Relaxed structures: C2/m CuAl(001) on P4/mmm TiAlN2(001) [rock salt (100)]

1 cell of CuAl(001) on 3 of TiAlN2(001), with [010] along [110]; the film is strained by +4.0% and +1.8% in the plane and −2.1% along its normal. The learned potential PET-MAD placed the film on the substrate, for up to three pairs of terminations. DFT then relaxed up to 6 Å on each side of the interface, with the rest of the substrate held and the rest of the film rigid, and the same atoms of each slab alone.

The interface (24 Al, 15 Cu, 18 N and 9 Ti atoms), relaxed in r2SCAN+rVV10:
66
Lattice="2.9234 2.9234 0 -5.8468 2.9234 0 0 0 40.32" pbc="T T F"
N -1.466 1.462 6.513
N 1.457 1.462 6.513
N -1.466 4.386 6.513
Al 0 0.003 6.6
Al -2.924 2.926 6.6
Al 0 2.926 6.6
Ti -1.462 1.462 8.672
Ti 1.461 1.462 8.672
N -2.924 2.923 8.678
N -0.001 2.923 8.678
N 2.923 2.923 8.678
Ti -1.462 4.385 8.672
Al 0 0 10.756
N -1.462 1.462 10.756
N 1.462 1.462 10.756
Al -2.923 2.923 10.756
Al 0 2.923 10.756
N -1.462 4.385 10.756
N -0.001 0.001 12.841
N -2.924 2.924 12.835
N 0.001 2.923 12.84
Ti -1.467 1.469 12.852
Ti -4.38 4.379 12.853
Ti -1.461 4.385 12.857
N -1.463 1.464 14.945
N -4.383 4.383 14.946
N -1.464 4.388 14.947
Al -2.922 2.923 14.979
Al -0.005 2.929 14.963
Al -2.921 5.844 14.969
N -0.002 0.001 16.933
N 0.005 2.921 16.913
N -2.927 2.927 16.956
Ti -1.497 1.497 17.119
Ti -4.351 4.352 17.102
Ti -1.459 4.383 17.189
Cu -0.067 0.07 18.937
Cu 0.069 2.853 18.934
Al -1.504 4.429 20.116
Al -1.56 1.558 20.195
Al -4.364 4.364 20.428
Cu -2.869 2.869 21.723
Cu -0.184 3.105 21.758
Al -1.1 1.097 23.008
Cu 1.403 1.516 22.991
Al -1.939 4.861 22.965
Cu -2.826 2.832 24.261
Cu -0.168 3.075 24.328
Al 1.372 1.568 25.539
Al -1.546 4.466 25.747
Al -1.541 1.513 25.96
Cu 0.002 0.008 27.168
Cu -3.186 3.174 27.235
Cu -1.571 1.567 28.496
Al 0.937 1.985 28.456
Al -1.158 4.077 28.534
Cu -3.153 3.149 29.802
Cu -2.88 5.8 29.762
Al -1.599 1.59 30.971
Al 1.294 1.625 31.212
Al -1.59 4.507 31.447
Cu -0.036 2.958 32.745
Cu -0.378 0.377 32.8
Al -2.167 2.168 33.693
Al -4.131 4.131 33.894
Cu -1.678 4.604 33.88

The strained slab of C2/m CuAl(001) alone (15 Al and 15 Cu atoms), relaxed in r2SCAN+rVV10:
30
Lattice="2.9234 2.9234 0 -5.8468 2.9234 0 0 0 28" pbc="T T F"
Cu 0.184 2.742 6.62
Cu -0.179 0.181 6.667
Al -1.732 1.736 7.544
Al -1.498 4.425 7.562
Al -4.284 4.282 7.983
Cu -2.834 2.837 9.319
Cu -0.19 3.111 9.288
Al -1.119 1.117 10.523
Cu 1.388 1.539 10.525
Al -1.961 4.888 10.456
Cu -2.847 2.858 11.787
Cu -0.189 3.101 11.853
Al 1.351 1.594 13.064
Al -1.566 4.492 13.272
Al -1.561 1.539 13.485
Cu -0.018 0.034 14.693
Cu -3.206 3.2 14.76
Cu -1.592 1.594 16.021
Al 0.916 2.011 15.981
Al -1.179 4.104 16.059
Cu -3.174 3.175 17.328
Cu -2.901 5.826 17.287
Al -1.62 1.616 18.496
Al 1.274 1.651 18.737
Al -1.61 4.533 18.972
Cu -0.398 0.403 20.325
Cu -0.057 2.984 20.27
Al -2.188 2.194 21.218
Al -4.151 4.157 21.419
Cu -1.698 4.63 21.405

The interface (24 Al, 15 Cu, 18 N and 9 Ti atoms), relaxed in r2SCAN+rVV10:
66
Lattice="2.9234 2.9234 0 -5.8468 2.9234 0 0 0 40.32" pbc="T T F"
N -1.466 1.462 6.517
N 1.457 1.462 6.517
N -1.466 4.386 6.517
Al 0 0.003 6.604
Al -2.924 2.926 6.604
Al 0 2.926 6.604
Ti -1.462 1.462 8.676
Ti 1.461 1.462 8.676
N -2.924 2.923 8.682
N -0.001 2.923 8.682
N 2.923 2.923 8.682
Ti -1.462 4.385 8.676
Al 0 0 10.76
N -1.462 1.462 10.76
N 1.462 1.462 10.76
Al -2.923 2.923 10.76
Al 0 2.923 10.76
N -1.462 4.385 10.76
N 0.001 0 12.844
N -2.924 2.924 12.843
N 0 2.923 12.84
Ti -1.462 1.462 12.86
Ti 1.458 1.466 12.86
Ti -1.457 4.38 12.861
N -4.384 4.384 14.944
N -1.461 4.384 14.944
Al -0.011 0.011 14.976
N -1.463 1.463 14.951
Al -2.912 2.912 14.98
Al 0 2.924 14.994
N -0.005 0.006 16.928
N -2.917 2.917 16.944
N 0 2.924 16.965
Ti 1.43 1.494 17.107
Ti -1.431 4.353 17.107
Ti -1.461 1.461 17.268
Cu -3.073 3.074 18.964
Cu -2.787 5.71 18.951
Cu -1.467 1.466 20.098
Al 1.029 1.893 20.078
Al -1.061 3.986 20.128
Cu -3.038 3.036 21.484
Cu -2.806 5.731 21.468
Al -1.516 1.525 22.667
Al 1.411 1.511 22.872
Al -1.469 4.392 23.069
Cu 0.045 2.895 24.298
Cu -0.219 0.215 24.365
Al -1.944 1.948 25.586
Cu -1.528 4.455 25.626
Al -4.039 4.041 25.664
Cu 0.085 2.851 26.886
Cu -0.181 0.171 26.952
Al -1.564 4.51 28.163
Al -1.558 1.562 28.371
Al 1.371 1.532 28.584
Cu -2.927 2.943 29.796
Cu -0.281 3.209 29.813
Al -1.179 1.188 31.109
Cu 1.323 1.606 31.075
Al -2.007 4.943 31.059
Cu -2.919 2.933 32.402
Cu -0.268 3.203 32.431
Al 1.329 1.602 33.621
Al -1.467 1.473 33.887
Al -1.737 4.67 33.871

The strained slab of C2/m CuAl(001) alone (15 Al and 15 Cu atoms), relaxed in r2SCAN+rVV10:
30
Lattice="2.9234 2.9234 0 -5.8468 2.9234 0 0 0 28" pbc="T T F"
Cu -2.668 5.595 6.549
Cu -3.193 3.197 6.56
Al 0.996 1.93 7.485
Al -1.032 3.962 7.539
Cu -1.472 1.474 7.672
Cu -3.032 3.042 9.008
Cu -2.823 5.743 8.999
Al -1.519 1.535 10.199
Al 1.385 1.534 10.363
Al -1.47 4.409 10.578
Cu 0.034 2.904 11.818
Cu -0.23 0.224 11.885
Al -1.954 1.958 13.106
Cu -1.539 4.464 13.146
Al -4.049 4.051 13.184
Cu 0.074 2.861 14.406
Cu -0.191 0.18 14.472
Al -1.575 4.52 15.683
Al -1.569 1.571 15.891
Al 1.36 1.542 16.104
Cu -2.938 2.952 17.315
Cu -0.292 3.218 17.333
Al -1.189 1.197 18.629
Cu 1.312 1.615 18.595
Al -2.018 4.953 18.579
Cu -2.93 2.942 19.921
Cu -0.278 3.212 19.951
Al 1.318 1.611 21.14
Al -1.477 1.482 21.407
Al -1.747 4.68 21.39

The interface (24 Al, 15 Cu, 18 N and 9 Ti atoms), relaxed in r2SCAN+rVV10:
66
Lattice="2.9234 2.9234 0 -5.8468 2.9234 0 0 0 40.96" pbc="T T F"
N -1.466 1.462 6.817
N 1.457 1.462 6.817
N -1.466 4.386 6.817
Al 0 0.003 6.904
Al -2.924 2.926 6.904
Al 0 2.926 6.904
Ti -1.462 1.462 8.976
Ti 1.461 1.462 8.976
N -2.924 2.923 8.982
N -0.001 2.923 8.982
N 2.923 2.923 8.982
Ti -1.462 4.385 8.976
Al 0 0 11.06
N -1.462 1.462 11.06
N 1.462 1.462 11.06
Al -2.923 2.923 11.06
Al 0 2.923 11.06
N -1.462 4.385 11.06
N -0.002 0.001 13.143
N -2.922 2.922 13.143
N 0 2.923 13.148
Ti -1.462 1.462 13.152
Ti -4.377 4.376 13.159
Ti -1.47 4.394 13.161
N -1.462 1.462 15.223
Al 0.001 2.922 15.24
Al -2.932 2.932 15.294
N -4.374 4.374 15.259
N -1.473 4.396 15.262
Al -2.915 5.838 15.291
N -0.002 2.925 17.171
N -2.931 2.931 17.318
N -2.914 5.838 17.302
Ti -1.463 1.462 17.351
Ti 1.456 1.466 17.467
Ti -1.456 4.38 17.463
Cu 0.004 2.922 19.311
Al -0.251 0.252 19.373
Al -2.673 2.673 19.397
Cu -4.261 4.265 20.551
Cu -1.568 4.491 20.585
Al -0.045 2.972 21.863
Al -0.017 0.017 22.097
Al -2.944 2.942 22.288
Cu -1.416 1.423 23.471
Cu 1.26 1.664 23.55
Cu -2.973 2.976 24.809
Al -0.465 3.393 24.769
Al -2.56 5.486 24.847
Cu -1.36 1.373 26.069
Cu 1.298 1.616 26.135
Al -3.009 3.032 27.346
Al -0.08 3.007 27.554
Al -0.074 0.054 27.768
Cu -1.719 1.715 29.042
Cu -1.455 4.395 28.976
Cu -0.104 0.108 30.296
Al -3.448 3.457 30.293
Al 0.331 2.597 30.353
Cu -1.72 1.727 31.516
Cu -1.428 4.356 31.529
Al -0.258 0.256 32.833
Al -2.885 2.888 33.215
Al -0.138 3.061 33.256
Cu 1.442 1.482 34.167
Cu -1.809 4.736 34.244

The strained slab of C2/m CuAl(001) alone (15 Al and 15 Cu atoms), relaxed in r2SCAN+rVV10:
30
Lattice="2.9234 2.9234 0 -5.8468 2.9234 0 0 0 28" pbc="T T F"
Al -0.431 0.431 6.593
Cu 0.054 2.873 6.603
Al -2.37 2.377 6.804
Cu -4.182 4.187 7.653
Cu -1.583 4.51 7.727
Al -0.053 2.982 9.037
Al -0.014 0.018 9.25
Al -2.968 2.972 9.498
Cu -1.416 1.422 10.671
Cu 1.235 1.687 10.719
Al -0.481 3.408 11.944
Cu -2.989 2.991 11.984
Al -2.576 5.501 12.022
Cu -1.376 1.387 13.244
Cu 1.282 1.63 13.31
Al -3.025 3.046 14.521
Al -0.096 3.022 14.729
Al -0.091 0.068 14.942
Cu -1.736 1.729 16.217
Cu -1.471 4.41 16.15
Cu -0.12 0.123 17.471
Al 0.315 2.612 17.527
Al -3.464 3.472 17.468
Cu -1.736 1.742 18.691
Cu -1.445 4.371 18.704
Al -0.274 0.271 20.007
Al -2.901 2.903 20.39
Al -0.154 3.076 20.43
Cu 1.426 1.497 21.341
Cu -1.825 4.75 21.419
